Relaxed structures from a DFT study of the aqueous cleavage of the Si-N bond of Si(NH2)2(OH)-NHSiH3 (a cluster model of silicon nitride) by HF2⁻; 3 further explicit waters

They can include metastable forms and fragments. Learned potentials proposed many of the starting structures.

The reactants' complex (2 F, 16 H, 3 N, 4 O and 2 Si atoms, charge -1, singlet), relaxed in B3LYP-D4 in a continuum of water:
27
pbc="F F F"
N -0.846 -2.04 1.825
Si -0.393 -0.98 0.587
N 0.331 0.559 1.284
O -1.717 -0.487 -0.196
N 0.868 -1.654 -0.336
Si 1.454 -3.282 -0.401
F 1.621 2.096 -0.433
F -1.482 0.836 -2.275
O 1.184 0.502 -2.486
O -1.782 2.542 1.558
O -0.802 3.025 -0.941
H -0.165 -2.431 2.472
H -1.767 -1.973 2.252
H 0.893 1.136 0.583
H -1.129 2.262 -1.483
H -1.639 0.056 -1.066
H 1.201 -1.039 -1.092
H 1.784 -3.772 0.96
H 0.48 -4.239 -0.991
H 2.678 -3.289 -1.239
H 0.962 0.361 2.069
H 1.437 1.122 -1.755
H 0.201 0.585 -2.515
H -1.482 2.796 0.645
H -1.624 3.327 2.103
H 0.142 2.778 -0.76
H -0.407 1.204 1.631

The products' complex (2 F, 16 H, 3 N, 4 O and 2 Si atoms, charge -1, singlet), relaxed in B3LYP-D4 in a continuum of water:
27
pbc="F F F"
N -0.29 -1.994 1.09
Si 1.194 -1.131 1.14
N 1.929 -2.373 -0.229
O 2.48 -1.656 2.093
N -1.283 1.939 -1.788
Si -2.746 1.188 -1.248
F 0.608 -0.1 2.395
F 0.62 2.479 0.262
O 0.625 -0.051 -2.542
O 1.546 0.105 0.083
O -1.121 2.09 2.134
H 1.961 -3.343 0.098
H -1.108 -1.643 1.578
H 2.889 -2.115 -0.475
H 1.393 -2.367 -1.102
H 2.494 -1.253 2.972
H -1.382 2.684 -2.48
H -3.652 2.055 -0.442
H -2.385 0.015 -0.415
H -3.506 0.738 -2.441
H -0.538 -2.658 0.363
H 1.034 -0.063 -1.647
H -0.09 0.624 -2.43
H -0.614 2.234 -1.055
H -0.751 1.243 2.439
H 1.182 1.029 0.248
H -0.488 2.324 1.398

An intermediate (2 F, 16 H, 3 N, 4 O and 2 Si atoms, charge -1, singlet), relaxed in B3LYP-D4 in a continuum of water:
27
pbc="F F F"
N -1.313 -0.254 -1.187
Si 0.045 -1.047 -0.434
N -0.016 0.289 1.017
O 1.594 -0.449 -0.752
N -0.115 -2.343 0.712
Si -0.157 -4.029 0.352
F 0.165 -2.175 -1.738
F 0.358 2.993 0.215
O -1.73 3.645 1.613
O -0.375 2.26 -2.231
O 2.794 1.992 -0.05
H -1.994 0.225 -0.6
H -1.803 -0.784 -1.905
H 0.09 1.267 0.682
H -0.89 0.254 1.551
H 2.026 -0.887 -1.5
H -0.207 -2.116 1.7
H 1.094 -4.539 -0.271
H -0.338 -4.746 1.644
H -1.282 -4.42 -0.539
H 0.739 0.137 1.692
H -1.423 3.775 2.521
H -0.909 3.414 1.096
H -0.091 2.615 -1.353
H -0.692 1.354 -1.997
H 1.938 2.471 0.074
H 2.491 1.095 -0.308

An intermediate (2 F, 16 H, 3 N, 4 O and 2 Si atoms, charge -1, singlet), relaxed in B3LYP-D4 in a continuum of water:
27
pbc="F F F"
N -0.142 1.649 -0.448
Si 1.148 0.812 0.818
N 2.401 1.697 0.073
O 0.198 1.211 2.101
N 0.659 -0.819 0.064
Si 1.674 -2.269 0.375
F 2.284 -0.004 1.813
F 0.149 -0.273 -2.476
O -2.26 1.308 1.414
O -2.314 -0.954 -2.193
O -2.104 -1.169 0.612
H 0.044 2.648 -0.575
H -1.103 1.584 -0.075
H -0.115 1.197 -1.378
H 2.277 2.397 -0.651
H -0.81 1.325 1.911
H -0.333 -1.022 0.363
H 1.119 -3.332 -0.497
H 3.065 -1.981 -0.02
H 1.548 -2.673 1.787
H 0.547 -0.685 -0.987
H -2.944 1.616 2.024
H -2.261 -0.225 0.951
H -1.353 -0.716 -2.36
H 3.368 1.6 0.364
H -2.287 -1.13 -0.353
H -2.456 -1.793 -2.656

An intermediate (2 F, 16 H, 3 N, 4 O and 2 Si atoms, charge -1, singlet), relaxed in B3LYP-D4 in a continuum of water:
27
pbc="F F F"
N 2.625 1.492 -0.093
Si 1.029 1.043 -0.553
N 0.652 -0.243 -1.678
O -0.3 1.766 0.216
N 0.969 -0.261 0.971
Si 0.782 0.404 2.628
F 1.005 2.213 -1.812
F -1.136 -1.982 0.998
O -2.588 0.142 0.528
O -2.116 -0.381 -2.219
O -1.742 -3.095 -1.281
H 3.169 2.123 -0.674
H 3.209 0.983 0.562
H 0.998 -0.093 -2.625
H 0.844 -1.206 -1.408
H 0.173 -0.941 0.853
H 1.813 -0.844 0.921
H 1.532 1.668 2.754
H 1.341 -0.594 3.572
H -0.653 0.598 2.901
H -0.59 2.583 -0.214
H -1.86 0.797 0.472
H -2.107 -0.7 0.755
H -2.482 -0.169 -1.332
H -1.135 -0.293 -2.066
H -1.489 -2.73 -0.389
H -1.946 -2.281 -1.785
